Relaxed crystal structures

AgIn3P2Te2 (P-4m2), relaxed in r2SCAN:
{"group": "P-4m2", "cell": {"a": 4.322, "c": 12.691}, "sites": [["Ag", "1a", 0, 0, 0], ["In", "1d", 0, 0, 0.5], ["In", "2f", 0.5, 0.5, 0.2759], ["P", "2g", 0, 0.5, 0.3879], ["Te", "2g", 0, 0.5, 0.8635]]}

BeSnAsP (I212121), relaxed in r2SCAN:
{"group": "I2_12_12_1", "cell": {"a": 5.509, "b": 5.507, "c": 11.087}, "sites": [["Be", "4c", 0, 0.25, 0.3679], ["Sn", "4c", 0, 0.25, 0.8732], ["P", "4a", 0.2026, 0, 0.25], ["As", "4b", 0.25, 0.557, 0]]}
